Relaxed structures from a DFT study of Sc in place of Al paired with O in place of N at the 180° domain wall on (21-30) in wurtzite AlN

They can include metastable forms and reference structures, such as a clean host or a free molecule. Learned potentials proposed many of the starting structures, and made any amorphous part.

The defect with the wall at one place (Al107N107OSc, charge +1), relaxed in r2SCAN+rVV10:
216
Lattice="9.9454 0 0 0 8.2116 0 -0.0002 2.931 27.5021" pbc="T T T"
N 2.644 0.243 0.374
N 7.616 0.243 0.374
Al 4.557 0.253 0.378
Al 9.53 0.253 0.377
N 0.158 1.983 0.711
Al 2.072 1.972 0.714
N 5.129 1.983 0.713
Al 7.044 1.972 0.714
N 2.643 5.529 1.396
Al 4.561 5.53 1.401
N 7.614 5.529 1.395
Al 9.534 5.531 1.398
N 0.173 7.279 1.705
Al 2.059 7.274 1.697
N 5.145 7.279 1.708
Al 7.031 7.274 1.696
N 2.658 2.592 2.386
Al 4.547 2.589 2.378
N 7.63 2.592 2.385
Al 9.52 2.589 2.375
N 0.173 4.341 2.72
Al 2.063 4.347 2.714
N 5.145 4.342 2.725
Al 7.035 4.347 2.713
N 2.655 7.868 3.397
Al 4.551 7.869 3.397
N 7.627 7.868 3.396
Al 9.523 7.869 3.393
N 0.17 1.414 3.732
Al 2.067 1.413 3.732
N 5.142 1.415 3.738
Al 7.039 1.413 3.731
N 2.658 4.932 4.415
Al 4.553 4.932 4.412
N 7.629 4.932 4.413
Al 9.525 4.932 4.402
N 0.171 6.69 4.744
Al 2.07 6.692 4.74
Al 7.042 6.692 4.74
N 5.144 6.691 4.751
N 2.659 2.001 5.431
Al 4.556 2 5.423
N 7.631 2.001 5.428
Al 9.528 2 5.414
N 0.174 3.757 5.753
Al 2.071 3.759 5.757
N 5.144 3.758 5.771
Al 7.041 3.759 5.755
N 2.66 7.279 6.443
Al 4.557 7.278 6.435
N 7.632 7.279 6.441
Al 9.529 7.277 6.427
N 0.175 0.823 6.771
Al 2.071 0.825 6.771
N 5.146 0.825 6.785
Al 7.043 0.825 6.769
Al 9.529 4.347 7.426
N 2.665 4.347 7.463
Al 4.561 4.346 7.455
N 7.631 4.346 7.456
N 0.174 6.1 7.785
Al 2.071 6.105 7.781
N 5.146 6.107 7.8
Al 7.041 6.105 7.779
Al 9.533 1.41 8.447
N 2.661 1.41 8.479
Al 4.558 1.411 8.466
N 7.635 1.411 8.473
N 0.18 3.174 8.775
Al 2.075 3.168 8.791
N 5.146 3.168 8.824
Al 7.041 3.168 8.79
N 2.666 6.691 9.491
Al 4.557 6.689 9.485
N 7.635 6.693 9.484
Al 9.525 6.681 9.464
N 0.184 8.425 9.796
Al 2.072 8.443 9.816
N 5.147 8.448 9.836
Al 7.036 8.445 9.811
Al 9.527 3.777 10.437
N 2.679 3.757 10.521
Al 4.568 3.763 10.513
N 7.644 3.764 10.496
N 0.162 5.513 10.819
Al 2.081 5.507 10.8
N 5.132 5.509 10.823
Al 7.052 5.514 10.802
Al 9.534 9.035 11.439
N 7.625 9.05 11.49
N 2.66 9.052 11.514
Al 4.582 9.06 11.506
N 0.204 2.546 11.693
Al 2.063 2.552 11.775
Al 7.071 2.569 11.804
N 5.167 2.588 11.87
N 2.175 6.086 12.6
Al 5.227 6.117 12.589
N 7.132 6.125 12.59
Al 0.256 6.165 12.582
Al 2.748 7.83 12.935
N 4.653 7.841 12.943
Al 7.72 7.854 12.935
N 9.642 7.896 12.93
O 2.204 3.166 13.599
Al 5.307 3.178 13.636
N 7.307 3.174 13.617
Sc 9.862 3.16 13.591
Al 2.773 4.948 13.931
N 4.654 4.904 13.932
Al 7.702 5.013 13.955
N 9.579 5.107 13.97
Al 0.26 8.406 14.647
Al 5.232 8.435 14.614
N 7.116 8.432 14.619
N 2.158 8.459 14.605
N 4.652 2.008 14.938
Al 7.697 1.944 15.034
Al 2.766 1.972 14.975
N 9.575 1.877 15.104
N 2.164 5.496 15.613
Al 0.262 5.534 15.676
Al 5.221 5.519 15.656
N 7.109 5.519 15.652
Al 2.743 7.273 15.983
N 4.633 7.279 15.971
Al 7.719 7.272 16.001
N 9.617 7.267 16.013
N 2.159 2.583 16.629
Al 0.257 2.563 16.717
Al 5.22 2.586 16.677
N 7.107 2.582 16.677
Al 2.744 4.343 17.003
N 4.634 4.343 16.992
Al 7.711 4.341 17.007
N 9.614 4.331 16.991
Al 0.253 7.865 17.703
N 2.152 7.859 17.662
Al 5.227 7.862 17.68
N 7.124 7.865 17.675
Al 2.741 9.616 18.02
N 4.633 9.62 18.006
Al 7.714 9.619 18.041
N 9.612 9.617 18.055
Al 0.251 4.928 18.703
N 2.149 4.928 18.678
Al 5.23 4.931 18.698
N 7.127 4.929 18.687
Al 2.741 6.688 19.034
N 4.638 6.689 19.021
Al 7.714 6.688 19.04
N 9.611 6.684 19.034
Al 0.257 10.209 19.739
N 2.155 10.21 19.698
Al 5.225 10.209 19.715
N 7.12 10.209 19.713
Al 2.743 3.757 20.048
N 4.638 3.757 20.036
N 9.611 3.757 20.046
Al 7.714 3.756 20.054
Al 0.255 7.275 20.734
N 2.153 7.276 20.714
Al 5.228 7.276 20.726
N 7.125 7.277 20.719
Al 2.743 9.034 21.065
N 4.638 9.034 21.055
Al 7.714 9.034 21.072
N 9.612 9.032 21.07
Al 0.256 4.345 21.745
N 2.154 4.344 21.729
Al 5.229 4.343 21.74
N 7.125 4.345 21.733
Al 2.744 6.103 22.077
N 4.64 6.102 22.068
Al 7.716 6.102 22.08
N 9.613 6.101 22.075
N 2.155 9.623 22.749
Al 0.257 9.622 22.766
Al 5.228 9.622 22.758
N 7.126 9.623 22.754
Al 2.746 3.171 23.088
N 4.641 3.171 23.083
Al 7.718 3.171 23.09
N 9.614 3.171 23.087
Al 0.259 6.69 23.77
N 2.156 6.688 23.761
Al 5.232 6.69 23.766
N 7.128 6.688 23.764
Al 2.748 8.445 24.103
N 4.643 8.446 24.102
Al 7.72 8.445 24.105
N 9.616 8.445 24.107
Al 0.263 3.756 24.786
N 2.153 3.761 24.774
Al 5.235 3.756 24.784
N 7.126 3.761 24.776
Al 2.751 5.514 25.121
N 4.641 5.511 25.113
Al 7.724 5.514 25.122
N 9.613 5.511 25.115
Al 0.267 9.041 25.804
N 2.153 9.036 25.792
Al 5.239 9.041 25.802
N 7.125 9.036 25.793
Al 2.737 10.784 26.099
N 4.656 10.786 26.103
Al 7.709 10.784 26.099
N 9.629 10.785 26.104
Al 0.254 6.131 26.785
N 2.169 6.12 26.786
Al 5.226 6.131 26.785
N 7.14 6.12 26.787
Al 7.713 7.85 27.121
Al 2.741 7.85 27.121
N 4.654 7.86 27.125
N 9.626 7.86 27.125

The defect with the wall at one place (Al107N107OSc, charge +1), relaxed in r2SCAN+rVV10:
216
Lattice="9.9454 0 0 0 8.2116 0 -0.0002 2.931 27.5021" pbc="T T T"
N 2.644 0.243 0.374
N 7.617 0.243 0.374
Al 4.558 0.253 0.378
Al 9.53 0.253 0.377
N 0.158 1.983 0.711
Al 2.072 1.972 0.714
N 5.13 1.983 0.713
Al 7.044 1.972 0.714
N 2.643 5.53 1.395
Al 4.562 5.531 1.4
N 7.614 5.53 1.395
Al 9.534 5.531 1.398
N 0.173 7.279 1.705
Al 2.059 7.274 1.697
N 5.145 7.279 1.708
Al 7.031 7.274 1.696
N 2.658 2.592 2.386
Al 4.547 2.59 2.378
N 7.63 2.592 2.385
Al 9.52 2.59 2.375
N 0.173 4.342 2.719
Al 2.063 4.348 2.713
N 5.145 4.342 2.725
Al 7.035 4.347 2.712
N 2.655 7.869 3.397
Al 4.55 7.87 3.397
N 7.627 7.869 3.396
Al 9.523 7.87 3.393
N 0.17 1.414 3.732
Al 2.067 1.414 3.732
N 5.142 1.415 3.738
Al 7.039 1.413 3.731
N 2.658 4.934 4.414
Al 4.553 4.933 4.411
N 7.629 4.933 4.412
Al 9.525 4.933 4.401
N 0.171 6.691 4.745
Al 2.069 6.693 4.741
Al 7.041 6.693 4.739
N 5.143 6.692 4.751
N 2.658 2.001 5.431
Al 4.555 2.001 5.423
N 7.63 2.001 5.428
Al 9.528 2 5.414
N 0.174 3.758 5.751
Al 2.07 3.76 5.755
N 5.144 3.759 5.769
Al 7.04 3.759 5.752
N 2.659 7.28 6.445
Al 4.555 7.28 6.435
N 7.631 7.28 6.441
Al 9.528 7.279 6.427
N 0.173 0.825 6.773
Al 2.07 0.826 6.771
N 5.145 0.827 6.786
Al 7.042 0.826 6.77
Al 9.527 4.347 7.423
N 2.664 4.348 7.46
Al 4.559 4.347 7.451
N 7.63 4.347 7.452
N 0.174 6.099 7.784
Al 2.071 6.105 7.785
N 5.144 6.106 7.799
Al 7.04 6.105 7.779
N 2.659 1.414 8.482
Al 4.558 1.413 8.469
N 7.633 1.414 8.475
Al 9.533 1.411 8.451
N 0.179 3.178 8.772
Al 2.073 3.175 8.791
N 5.145 3.173 8.82
Al 7.04 3.173 8.788
N 2.659 6.686 9.496
Al 4.556 6.692 9.48
N 7.629 6.689 9.482
Al 9.525 6.682 9.458
N 0.177 8.427 9.8
Al 2.071 8.442 9.81
Al 7.037 8.445 9.807
N 5.142 8.452 9.838
Al 9.527 3.772 10.434
N 2.675 3.765 10.517
Al 4.569 3.759 10.508
N 7.639 3.768 10.492
N 0.168 5.518 10.845
Al 2.061 5.519 10.839
N 5.145 5.514 10.845
Al 7.032 5.522 10.827
N 2.674 9.036 11.537
Al 4.563 9.043 11.531
N 7.638 9.034 11.515
Al 9.523 9.013 11.469
N 0.202 2.538 11.685
Al 2.066 2.553 11.762
Al 7.072 2.572 11.797
N 5.161 2.584 11.862
N 2.64 6.099 12.531
Al 4.569 6.124 12.509
N 7.593 6.137 12.504
Al 9.51 6.186 12.493
Al 2.072 7.847 12.854
N 0.162 7.9 12.855
N 5.119 7.859 12.866
Al 7.032 7.866 12.85
O 2.199 3.161 13.597
Al 5.308 3.181 13.627
N 7.298 3.172 13.611
Sc 9.888 3.161 13.586
Al 2.756 4.923 13.965
N 4.663 4.889 13.954
Al 7.693 4.992 13.976
N 9.609 5.087 13.988
Al 5.214 8.444 14.649
N 7.125 8.436 14.645
N 2.174 8.46 14.632
Al 0.247 8.409 14.677
N 4.65 2.012 14.937
Al 7.7 1.941 15.026
Al 2.772 1.964 14.976
N 9.574 1.881 15.1
N 2.16 5.499 15.624
Al 0.265 5.532 15.678
Al 5.224 5.517 15.65
N 7.108 5.523 15.652
Al 2.746 7.272 15.982
N 4.629 7.271 15.975
Al 7.721 7.275 15.997
N 9.614 7.261 16.019
N 2.161 2.584 16.627
Al 0.258 2.564 16.717
Al 5.223 2.59 16.676
N 7.11 2.584 16.673
Al 2.747 4.341 17.01
N 4.637 4.345 16.994
Al 7.713 4.34 17.009
N 9.615 4.331 16.996
Al 0.255 7.864 17.707
N 2.153 7.857 17.665
Al 5.229 7.86 17.683
N 7.125 7.863 17.676
Al 2.742 9.615 18.018
N 4.635 9.619 18.003
Al 7.715 9.619 18.038
N 9.614 9.616 18.053
Al 0.252 4.927 18.706
N 2.151 4.928 18.682
Al 5.231 4.931 18.7
N 7.128 4.93 18.688
Al 2.743 6.687 19.035
N 4.639 6.688 19.023
Al 7.715 6.688 19.041
N 9.612 6.683 19.036
Al 0.258 10.208 19.738
N 2.156 10.209 19.698
Al 5.226 10.208 19.714
N 7.122 10.209 19.711
Al 2.744 3.756 20.049
N 4.64 3.756 20.037
N 9.612 3.755 20.047
Al 7.715 3.755 20.054
Al 0.256 7.274 20.736
N 2.154 7.276 20.716
Al 5.23 7.276 20.727
N 7.126 7.276 20.72
Al 2.744 9.034 21.065
N 4.64 9.034 21.055
Al 7.715 9.034 21.071
N 9.613 9.031 21.07
Al 0.257 4.344 21.746
N 2.155 4.344 21.73
Al 5.23 4.343 21.74
N 7.127 4.344 21.734
Al 2.745 6.102 22.078
N 4.641 6.101 22.069
Al 7.717 6.102 22.081
N 9.614 6.1 22.076
N 2.156 9.623 22.749
Al 0.258 9.621 22.765
Al 5.23 9.622 22.757
N 7.127 9.623 22.753
Al 2.747 3.171 23.088
N 4.642 3.17 23.084
Al 7.719 3.17 23.09
N 9.615 3.17 23.088
Al 0.26 6.689 23.77
N 2.157 6.688 23.762
Al 5.233 6.689 23.767
N 7.129 6.688 23.764
Al 2.749 8.445 24.103
N 4.644 8.446 24.102
Al 7.721 8.444 24.105
N 9.617 8.445 24.107
Al 0.263 3.756 24.787
N 2.154 3.761 24.775
Al 5.236 3.756 24.784
N 7.126 3.761 24.776
Al 2.752 5.514 25.122
N 4.641 5.511 25.113
Al 7.724 5.513 25.123
N 9.614 5.511 25.115
Al 0.268 9.041 25.804
N 2.154 9.036 25.792
Al 5.24 9.041 25.802
N 7.125 9.036 25.793
Al 2.738 10.784 26.099
N 4.657 10.786 26.103
Al 7.71 10.784 26.099
N 9.629 10.785 26.104
Al 0.255 6.131 26.785
N 2.169 6.12 26.787
Al 5.227 6.131 26.785
N 7.141 6.12 26.787
Al 7.713 7.85 27.121
Al 2.742 7.85 27.121
N 4.655 7.86 27.125
N 9.627 7.86 27.125

The defect with the wall at one place (Al107N107OSc, charge +1), relaxed in r2SCAN+rVV10:
216
Lattice="9.9454 0 0 0 8.2116 0 -0.0002 2.931 27.5021" pbc="T T T"
N 2.648 0.242 0.376
N 7.62 0.242 0.376
Al 4.562 0.252 0.38
Al 9.534 0.253 0.379
N 0.162 1.982 0.712
Al 2.076 1.972 0.715
N 5.133 1.983 0.714
Al 7.048 1.971 0.715
N 2.646 5.529 1.397
Al 4.565 5.53 1.402
N 7.618 5.528 1.396
Al 9.538 5.53 1.398
N 0.177 7.278 1.707
Al 2.062 7.273 1.698
N 5.149 7.278 1.71
Al 7.034 7.272 1.697
N 2.661 2.591 2.388
Al 4.55 2.588 2.379
N 7.633 2.591 2.386
Al 9.523 2.588 2.375
N 0.176 4.341 2.72
Al 2.067 4.346 2.715
N 5.148 4.341 2.726
Al 7.038 4.346 2.713
N 2.658 7.867 3.399
Al 4.553 7.868 3.399
N 7.63 7.866 3.398
Al 9.526 7.868 3.394
N 0.172 1.413 3.733
Al 2.069 1.412 3.733
N 5.144 1.414 3.739
Al 7.041 1.411 3.731
N 2.66 4.931 4.416
Al 4.555 4.931 4.412
N 7.631 4.931 4.413
Al 9.527 4.931 4.402
N 0.173 6.689 4.746
Al 2.071 6.69 4.743
Al 7.043 6.69 4.741
N 5.145 6.69 4.753
N 2.66 1.999 5.432
Al 4.557 1.998 5.423
N 7.632 1.998 5.429
Al 9.53 1.998 5.414
N 0.176 3.756 5.752
Al 2.072 3.758 5.758
N 5.146 3.756 5.77
Al 7.041 3.756 5.753
N 2.66 7.277 6.447
Al 4.557 7.276 6.438
N 7.632 7.276 6.444
Al 9.53 7.276 6.428
N 0.174 0.822 6.772
Al 2.071 0.824 6.772
N 5.146 0.824 6.786
Al 7.043 0.823 6.769
Al 9.529 4.345 7.423
N 2.664 4.344 7.463
Al 4.559 4.343 7.452
N 7.632 4.343 7.453
N 0.175 6.096 7.786
Al 2.072 6.102 7.787
N 5.146 6.101 7.803
Al 7.041 6.1 7.781
Al 9.533 1.408 8.45
N 2.66 1.411 8.48
Al 4.558 1.409 8.468
N 7.633 1.41 8.475
N 0.179 3.173 8.771
Al 2.073 3.17 8.797
N 5.144 3.17 8.822
Al 7.039 3.169 8.786
N 2.661 6.685 9.498
Al 4.559 6.683 9.487
N 7.63 6.681 9.488
Al 9.528 6.679 9.463
N 0.177 8.426 9.797
Al 2.07 8.443 9.811
N 5.143 8.445 9.833
Al 7.037 8.436 9.801
Al 9.534 3.769 10.431
N 2.664 3.758 10.524
Al 4.556 3.759 10.506
N 7.639 3.76 10.495
N 0.167 5.518 10.848
Al 2.063 5.516 10.834
Al 7.038 5.516 10.832
N 5.146 5.51 10.859
N 2.667 9.038 11.533
Al 4.552 9.02 11.522
N 7.639 9.019 11.51
Al 9.53 9.009 11.467
N 0.191 2.539 11.7
Al 7.048 2.547 11.77
Al 2.051 2.56 11.804
N 5.151 2.563 11.847
N 2.659 6.088 12.545
Al 4.544 6.092 12.548
N 7.638 6.111 12.536
Al 9.524 6.164 12.526
N 0.161 7.897 12.849
Al 7.039 7.858 12.849
N 5.12 7.846 12.86
Al 2.077 7.854 12.851
Sc 9.556 3.2 13.524
Al 5.23 3.132 13.604
N 7.331 3.143 13.591
O 2.3 3.157 13.57
N 5.119 4.943 13.905
Al 2.062 4.97 13.896
Al 7.059 5.01 13.909
N 0.165 5.085 13.913
Al 5.207 8.437 14.643
N 7.119 8.424 14.644
N 2.18 8.47 14.628
Al 0.256 8.435 14.66
N 4.648 2.004 14.946
Al 2.76 1.992 14.956
Al 7.682 1.918 15.052
N 9.569 1.908 15.073
N 2.197 5.52 15.666
Al 5.214 5.534 15.697
N 7.144 5.531 15.684
Al 0.268 5.552 15.716
Al 2.755 7.284 15.982
N 4.635 7.284 15.985
Al 7.732 7.273 15.998
N 9.618 7.28 16.004
N 2.165 2.591 16.623
Al 0.266 2.575 16.694
Al 5.223 2.59 16.681
N 7.108 2.586 16.68
Al 2.757 4.345 17.01
N 4.644 4.341 17.005
Al 7.724 4.342 17.012
N 9.619 4.335 16.998
Al 0.262 7.875 17.703
N 2.158 7.867 17.667
Al 5.238 7.869 17.691
N 7.133 7.87 17.678
Al 2.744 9.623 18.016
N 4.637 9.624 18.009
Al 7.722 9.623 18.044
N 9.62 9.628 18.041
Al 0.262 4.93 18.71
N 2.158 4.929 18.687
Al 5.24 4.932 18.709
N 7.135 4.931 18.693
Al 2.747 6.692 19.034
N 4.646 6.691 19.024
Al 7.721 6.691 19.041
N 9.619 6.689 19.03
Al 0.264 10.213 19.733
N 2.161 10.213 19.698
Al 5.231 10.211 19.718
N 7.127 10.212 19.715
N 4.645 3.758 20.043
N 9.617 3.759 20.049
Al 2.749 3.76 20.052
Al 7.721 3.759 20.058
Al 0.262 7.278 20.733
N 2.159 7.278 20.716
Al 5.235 7.278 20.73
N 7.132 7.278 20.721
Al 2.749 9.037 21.064
N 4.645 9.036 21.057
Al 7.721 9.036 21.073
N 9.618 9.035 21.066
Al 0.263 4.346 21.747
N 2.16 4.346 21.734
Al 5.235 4.345 21.745
N 7.131 4.346 21.737
Al 2.749 6.104 22.078
N 4.646 6.103 22.071
Al 7.722 6.104 22.082
N 9.619 6.103 22.074
N 2.161 9.625 22.749
Al 0.263 9.623 22.764
Al 5.234 9.623 22.759
N 7.132 9.624 22.755
Al 2.751 3.172 23.09
N 4.647 3.171 23.087
Al 7.724 3.172 23.093
N 9.62 3.172 23.088
Al 0.265 6.691 23.77
N 2.162 6.689 23.763
Al 5.237 6.691 23.768
N 7.134 6.689 23.766
Al 2.753 8.446 24.103
N 4.648 8.447 24.104
Al 7.726 8.446 24.106
N 9.621 8.447 24.106
Al 0.268 3.757 24.788
N 2.159 3.762 24.777
Al 5.24 3.756 24.787
N 7.131 3.762 24.778
Al 2.756 5.514 25.122
N 4.646 5.512 25.115
Al 7.729 5.514 25.124
N 9.618 5.512 25.115
Al 0.272 9.041 25.804
N 2.158 9.036 25.793
Al 5.244 9.041 25.803
N 7.13 9.036 25.794
Al 2.742 10.784 26.1
N 4.661 10.786 26.106
Al 7.714 10.784 26.101
N 9.633 10.785 26.105
Al 0.259 6.131 26.786
N 2.173 6.12 26.788
Al 5.231 6.131 26.786
N 7.145 6.119 26.789
Al 7.717 7.85 27.122
Al 2.745 7.85 27.122
N 4.659 7.86 27.127
N 9.631 7.86 27.125

The defect with the wall at one place (Al107N107OSc, charge +1), relaxed in r2SCAN+rVV10:
216
Lattice="9.9454 0 0 0 8.2116 0 -0.0002 2.931 27.5021" pbc="T T T"
N 2.648 0.242 0.376
N 7.62 0.242 0.375
Al 4.562 0.253 0.38
Al 9.534 0.253 0.378
N 0.161 1.983 0.713
Al 2.075 1.971 0.715
N 5.134 1.984 0.714
Al 7.048 1.971 0.715
N 2.645 5.529 1.397
Al 4.564 5.53 1.402
N 7.617 5.528 1.396
Al 9.537 5.53 1.4
N 0.175 7.279 1.708
Al 2.061 7.273 1.698
N 5.148 7.279 1.71
Al 7.033 7.273 1.697
N 2.658 2.591 2.388
Al 4.548 2.589 2.379
N 7.631 2.591 2.387
Al 9.521 2.589 2.377
N 0.173 4.341 2.723
Al 2.063 4.347 2.715
N 5.145 4.341 2.726
Al 7.036 4.346 2.714
N 2.654 7.868 3.399
Al 4.55 7.869 3.398
N 7.627 7.867 3.398
Al 9.522 7.869 3.395
N 0.168 1.414 3.736
Al 2.065 1.413 3.733
N 5.141 1.415 3.739
Al 7.038 1.412 3.733
N 2.655 4.932 4.416
Al 4.55 4.932 4.411
N 7.627 4.932 4.416
Al 9.523 4.932 4.406
N 0.168 6.69 4.748
Al 2.066 6.692 4.742
Al 7.039 6.691 4.742
N 5.14 6.691 4.752
N 2.654 2.001 5.432
Al 4.551 2 5.422
N 7.626 2 5.431
Al 9.523 1.999 5.418
N 0.168 3.757 5.76
Al 2.065 3.759 5.756
N 5.14 3.758 5.769
Al 7.036 3.758 5.757
N 2.653 7.279 6.445
Al 4.55 7.279 6.435
N 7.625 7.278 6.445
Al 9.523 7.278 6.431
N 0.167 0.824 6.778
Al 2.063 0.826 6.772
N 5.138 0.826 6.785
Al 7.036 0.825 6.772
Al 4.551 4.346 7.448
Al 9.519 4.346 7.435
N 2.655 4.346 7.46
N 7.623 4.345 7.46
N 0.166 6.1 7.79
Al 2.062 6.104 7.782
N 5.138 6.104 7.798
Al 7.034 6.104 7.785
N 2.65 1.414 8.481
Al 4.548 1.412 8.465
N 7.623 1.411 8.476
Al 9.521 1.41 8.455
N 0.163 3.174 8.791
Al 2.058 3.174 8.791
N 5.137 3.172 8.816
Al 7.034 3.17 8.798
N 2.652 6.689 9.489
Al 4.551 6.689 9.477
N 7.621 6.688 9.491
Al 9.515 6.684 9.467
N 0.163 8.435 9.811
Al 2.057 8.442 9.81
N 5.136 8.449 9.83
Al 7.033 8.446 9.814
N 2.655 3.77 10.51
Al 4.547 3.771 10.486
N 7.615 3.752 10.513
Al 9.517 3.761 10.463
N 0.153 5.519 10.845
Al 2.048 5.525 10.825
N 5.139 5.52 10.849
Al 7.035 5.518 10.835
N 2.656 9.024 11.53
Al 4.547 9.018 11.511
N 7.614 9.04 11.522
Al 9.514 9.023 11.482
N 0.215 2.552 11.755
Al 2.066 2.552 11.769
Al 6.984 2.573 11.832
N 5.078 2.582 11.86
N 2.659 6.107 12.521
Al 4.544 6.117 12.525
N 7.619 6.101 12.548
Al 9.516 6.131 12.531
N 0.156 7.884 12.871
Al 2.044 7.859 12.876
N 5.148 7.862 12.88
Al 7.038 7.865 12.883
O 2.647 3.168 13.565
Al 4.631 3.173 13.569
N 7.437 3.167 13.563
Sc 9.49 3.173 13.585
N 5.042 4.941 13.894
Al 6.978 4.946 13.87
N 0.232 5.042 13.889
Al 2.111 4.998 13.889
N 2.659 8.441 14.542
Al 9.534 8.438 14.577
Al 4.565 8.451 14.557
N 7.61 8.465 14.565
N 5.052 1.994 14.925
Al 6.981 1.961 14.919
N 0.24 1.902 14.992
Al 2.11 1.921 14.973
N 7.125 5.512 15.644
Al 0.289 5.543 15.693
N 2.215 5.507 15.67
Al 5.213 5.534 15.69
Al 7.709 7.24 16.01
N 9.624 7.248 16.013
Al 2.764 7.251 16.02
N 4.669 7.272 16.005
Al 0.291 2.584 16.736
N 2.221 2.601 16.692
Al 5.212 2.597 16.721
N 7.133 2.583 16.672
Al 2.783 4.345 17.025
N 4.657 4.349 17.012
Al 7.728 4.331 16.982
N 9.626 4.333 16.981
Al 0.27 7.868 17.684
N 2.164 7.87 17.67
Al 5.254 7.866 17.689
N 7.141 7.865 17.672
Al 2.771 9.617 18.038
N 4.655 9.614 18.029
Al 7.73 9.623 18.016
N 9.624 9.619 18.03
Al 0.268 4.933 18.702
N 2.165 4.934 18.691
Al 5.256 4.937 18.712
N 7.151 4.929 18.677
Al 2.757 6.691 19.042
N 4.655 6.692 19.028
Al 7.734 6.688 19.037
N 9.63 6.691 19.026
Al 0.271 10.207 19.73
N 2.168 10.21 19.71
Al 5.249 10.209 19.728
N 7.143 10.208 19.703
N 4.656 3.757 20.042
Al 7.731 3.756 20.046
N 9.628 3.756 20.039
Al 2.757 3.758 20.054
Al 0.271 7.276 20.73
N 2.168 7.279 20.72
Al 5.244 7.278 20.731
N 7.141 7.276 20.717
Al 2.757 9.036 21.073
N 4.654 9.035 21.063
Al 7.729 9.035 21.067
N 9.626 9.033 21.064
Al 0.27 4.344 21.743
N 2.167 4.345 21.734
Al 5.244 4.344 21.744
N 7.14 4.344 21.729
Al 2.757 6.103 22.081
N 4.654 6.102 22.072
Al 7.729 6.102 22.078
N 9.626 6.101 22.071
Al 0.269 9.622 22.763
N 2.167 9.624 22.755
Al 5.242 9.623 22.763
N 7.14 9.623 22.751
Al 2.757 3.172 23.091
N 4.653 3.171 23.087
Al 7.73 3.171 23.088
N 9.626 3.171 23.085
Al 0.27 6.69 23.769
N 2.167 6.688 23.764
Al 5.243 6.69 23.769
N 7.14 6.687 23.763
Al 2.758 8.445 24.106
N 4.654 8.446 24.106
Al 7.731 8.445 24.104
N 9.626 8.446 24.105
Al 0.272 3.756 24.786
N 2.162 3.762 24.777
Al 5.245 3.756 24.787
N 7.135 3.761 24.775
Al 2.76 5.514 25.123
N 4.649 5.511 25.115
Al 7.733 5.513 25.122
N 9.622 5.511 25.114
Al 0.275 9.041 25.805
N 2.16 9.036 25.794
Al 5.247 9.041 25.805
N 7.133 9.035 25.793
Al 2.744 10.784 26.1
N 4.664 10.786 26.106
Al 7.716 10.784 26.099
N 9.636 10.786 26.105
Al 0.26 6.131 26.786
N 2.175 6.119 26.788
Al 5.232 6.131 26.787
N 7.147 6.119 26.788
Al 2.746 7.85 27.123
Al 7.718 7.849 27.122
N 4.66 7.861 27.128
N 9.632 7.86 27.126
